Relaxed surfaces of HoScZn (Pnma)

Miller indices refer to the conventional cell with roughly a = 6.7 Å, b = 4.7 Å, c = 8.5 Å. A slab's termination, or an adsorbate's site, needn't be the most stable one. Unless it was free, the lattice is the bulk crystal's, which may come from another functional.

A (101) slab (8 Ho, 8 Sc and 8 Zn atoms), relaxed in PBEsol:
24
Lattice="4.676 0 0 0 10.7997 0 0 0 24.3262" pbc="T T F"
Ho 3.507 10.431 7.775
Zn 1.169 8.429 7.885
Ho 1.169 5.534 8.089
Sc 3.507 2.966 8.295
Zn 1.169 1.471 8.604
Sc 3.507 7.665 9.341
Zn 3.507 5.031 10.112
Sc 1.169 9.881 10.086
Sc 1.169 3.444 10.567
Ho 3.507 1.171 10.972
Ho 1.169 6.659 11.395
Zn 3.507 9.104 11.607
Zn 1.169 1.696 12.719
Ho 3.507 4.141 12.931
Ho 1.169 9.629 13.354
Sc 3.507 7.356 13.76
Sc 3.507 0.918 14.24
Zn 1.169 5.768 14.214
Sc 1.169 3.134 14.985
Zn 3.507 9.329 15.722
Sc 1.169 7.833 16.032
Ho 3.507 5.266 16.237
Zn 3.507 2.371 16.442
Ho 1.169 0.368 16.551

A (100) slab (8 Ho, 8 Sc and 8 Zn atoms), relaxed in PBEsol:
24
Lattice="4.676 0 0 0 8.4768 0 0 0 28.7276" pbc="T T F"
Zn 1.169 3.166 7.925
Sc 3.507 4.692 8.513
Ho 3.507 1.556 9.168
Ho 1.169 6.946 9.461
Sc 1.169 3.639 10.478
Zn 1.169 0.899 11.082
Zn 3.507 5.189 11.133
Sc 3.507 7.909 11.637
Ho 3.507 2.621 12.554
Ho 1.169 5.941 12.792
Sc 1.169 0.666 13.874
Zn 1.169 3.402 14.336
Zn 3.507 7.64 14.391
Sc 3.507 4.904 14.854
Ho 3.507 1.703 15.935
Ho 1.169 6.859 16.174
Sc 1.169 3.671 17.091
Zn 1.169 0.951 17.594
Zn 3.507 5.138 17.646
Sc 3.507 7.877 18.25
Ho 3.507 2.708 19.267
Ho 1.169 5.794 19.56
Sc 1.169 0.453 20.214
Zn 3.507 7.404 20.803

A (210) slab (16 Ho, 16 Sc and 16 Zn atoms), relaxed in PBEsol:
48
Lattice="8.4768 0 0 0 11.4994 0 0 0 24.8595" pbc="T T F"
Zn 1.098 0.035 7.795
Ho 2.656 2.803 7.805
Zn 3.14 5.785 7.795
Ho 1.582 8.553 7.805
Sc 0.441 5.252 8.354
Sc 3.797 11.002 8.354
Sc 7.79 2.222 8.591
Sc 4.925 7.971 8.591
Ho 5.721 4.85 8.908
Ho 6.995 10.6 8.908
Zn 5.102 1.833 9.128
Zn 7.613 7.583 9.128
Ho 1.682 0.83 10.43
Ho 2.556 6.58 10.43
Zn 0.894 3.685 10.506
Zn 3.345 9.435 10.506
Sc 3.631 3.437 10.893
Sc 0.607 9.186 10.893
Sc 4.91 0.2 11.383
Sc 7.805 5.95 11.383
Ho 6.811 2.884 11.632
Ho 5.904 8.634 11.632
Zn 5.066 5.733 11.722
Zn 7.649 11.482 11.722
Zn 3.411 1.873 13.137
Zn 0.828 7.623 13.137
Ho 1.666 4.721 13.228
Ho 2.573 10.471 13.228
Sc 0.672 1.656 13.476
Sc 3.567 7.406 13.476
Sc 4.845 4.169 13.966
Sc 7.87 9.919 13.966
Ho 5.921 1.026 14.43
Zn 7.583 3.92 14.354
Ho 6.794 6.775 14.43
Zn 5.132 9.67 14.354
Zn 0.863 0.022 15.732
Zn 3.375 5.772 15.732
Ho 2.756 2.755 15.951
Ho 1.482 8.505 15.951
Sc 0.687 5.384 16.269
Sc 3.551 11.134 16.269
Sc 8.036 2.354 16.505
Sc 4.679 8.103 16.505
Zn 5.336 1.821 17.065
Ho 5.821 4.802 17.054
Zn 7.379 7.57 17.065
Ho 6.895 10.552 17.054

A (201) slab (16 Ho, 16 Sc and 16 Zn atoms), relaxed in PBEsol:
48
Lattice="4.676 0 0 0 18.2264 0 0 0 27.1385" pbc="T T F"
Zn 1.169 2.5 7.946
Sc 3.507 4.087 8.031
Sc 1.169 17.95 8.142
Ho 1.169 6.585 8.208
Ho 1.169 14.588 8.491
Zn 1.169 9.505 8.712
Zn 3.507 16.581 9.046
Ho 3.507 11.564 9.252
Ho 3.507 1.378 9.74
Sc 3.507 8.396 9.891
Sc 1.169 3.816 10.22
Zn 3.507 5.599 10.249
Zn 1.169 12.908 10.811
Sc 3.507 14.436 10.847
Ho 1.169 16.75 11.103
Sc 1.169 10.218 11.289
Ho 1.169 6.775 11.559
Zn 1.169 1.407 11.656
Ho 3.507 3.62 12.479
Zn 3.507 8.956 12.524
Ho 3.507 11.843 12.826
Sc 3.507 0.277 12.865
Sc 1.169 14.161 13.292
Zn 3.507 15.758 13.263
Sc 3.507 6.522 13.846
Zn 1.169 4.925 13.876
Sc 1.169 2.179 14.274
Ho 1.169 8.84 14.313
Zn 1.169 11.727 14.615
Ho 1.169 17.063 14.66
Zn 3.507 1.05 15.483
Ho 3.507 13.909 15.579
Sc 3.507 10.465 15.849
Ho 3.507 3.933 16.035
Sc 1.169 6.247 16.292
Zn 3.507 7.775 16.328
Zn 1.169 15.084 16.889
Sc 3.507 16.867 16.919
Sc 1.169 12.287 17.247
Ho 1.169 1.079 17.399
Ho 1.169 9.119 17.886
Zn 1.169 4.102 18.093
Zn 3.507 11.178 18.426
Ho 3.507 6.096 18.647
Ho 3.507 14.098 18.931
Sc 3.507 2.733 18.997
Sc 1.169 16.597 19.107
Zn 3.507 18.183 19.192

A (102) slab (12 Ho, 12 Sc and 12 Zn atoms), relaxed in PBEsol with the first 14 atoms held:
36
Lattice="4.676 0 0 0 15.8417 0 0 0 25.7435" pbc="T T F"
Sc 1.169 13.035 10.912
Ho 1.169 3.774 11.251
Sc 3.507 6.128 11.555
Sc 1.169 8.597 11.666
Ho 3.507 10.95 11.97
Sc 3.507 1.69 12.308
Ho 3.507 14.315 12.91
Zn 1.169 0.376 13.257
Zn 3.507 8.301 13.259
Zn 3.507 4.16 13.544
Zn 1.169 12.077 13.542
Ho 1.169 6.062 13.891
Sc 1.169 2.846 14.493
Ho 1.169 9.427 14.831
Ho 1.169 13.965 7.801
Sc 3.507 0.465 8.163
Sc 1.169 2.79 8.196
Ho 3.507 5.23 8.46
Sc 3.507 11.894 8.894
Ho 3.507 8.573 9.357
Zn 1.169 10.577 9.626
Zn 3.507 2.66 9.711
Zn 1.169 6.433 9.842
Zn 3.507 14.35 9.976
Ho 1.169 0.381 10.353
Sc 3.507 11.857 15.15
Sc 1.169 14.173 15.265
Ho 3.507 0.696 15.527
Sc 3.507 7.178 15.832
Ho 3.507 3.945 16.616
Zn 1.169 5.721 16.67
Zn 1.169 1.787 16.94
Zn 3.507 13.812 16.891
Zn 3.507 9.729 17.01
Ho 1.169 11.753 17.449
Sc 1.169 8.241 17.761

A (112) slab (16 Ho, 16 Sc and 16 Zn atoms), relaxed in PBEsol:
48
Lattice="8.1634 0 0 -2.8065 11.4289 0 0 0 25.5181" pbc="T T F"
Sc -0.288 5.112 7.773
Zn 0.833 0.096 7.979
Zn 5.988 3.071 7.983
Ho 3.132 2.074 8.096
Ho 2.146 7.516 8.156
Sc 5.355 8.722 8.411
Ho 6.023 0.038 8.708
Sc 0.297 10.109 8.775
Ho 4.782 5.512 8.944
Zn 1.969 4.578 9.149
Zn -0.573 7.434 9.305
Sc 0.111 2.39 9.36
Zn 3.314 8.974 10.41
Sc 5.197 2.74 10.591
Zn 3.385 0.598 10.703
Ho -2.23 10.902 10.819
Ho -0.647 5.088 11.056
Sc 2.509 6.36 11.208
Sc 5.549 7.699 11.475
Ho 0.508 8.873 11.668
Ho 2.127 3.076 11.756
Zn 7.475 1.928 12.004
Sc 2.837 11.194 12.077
Zn 4.725 5.035 12.158
Sc 2.52 0.235 13.441
Zn 0.632 6.394 13.36
Zn -2.118 9.501 13.514
Ho 3.23 8.353 13.762
Ho 4.849 2.556 13.85
Sc -0.192 3.73 14.043
Sc 2.847 5.069 14.31
Ho 6.004 6.341 14.462
Ho 7.586 0.527 14.699
Zn 1.972 10.831 14.815
Sc 0.159 8.689 14.927
Zn 2.043 2.455 15.108
Zn 5.929 3.995 16.213
Sc 5.246 9.039 16.158
Zn 3.388 6.851 16.369
Ho 0.575 5.917 16.574
Sc 5.06 1.32 16.743
Ho -0.666 11.39 16.81
Sc 0.002 2.707 17.107
Ho 3.211 3.913 17.362
Ho 2.225 9.355 17.422
Zn -0.631 8.358 17.535
Zn 4.523 11.333 17.539
Sc 5.645 6.317 17.745
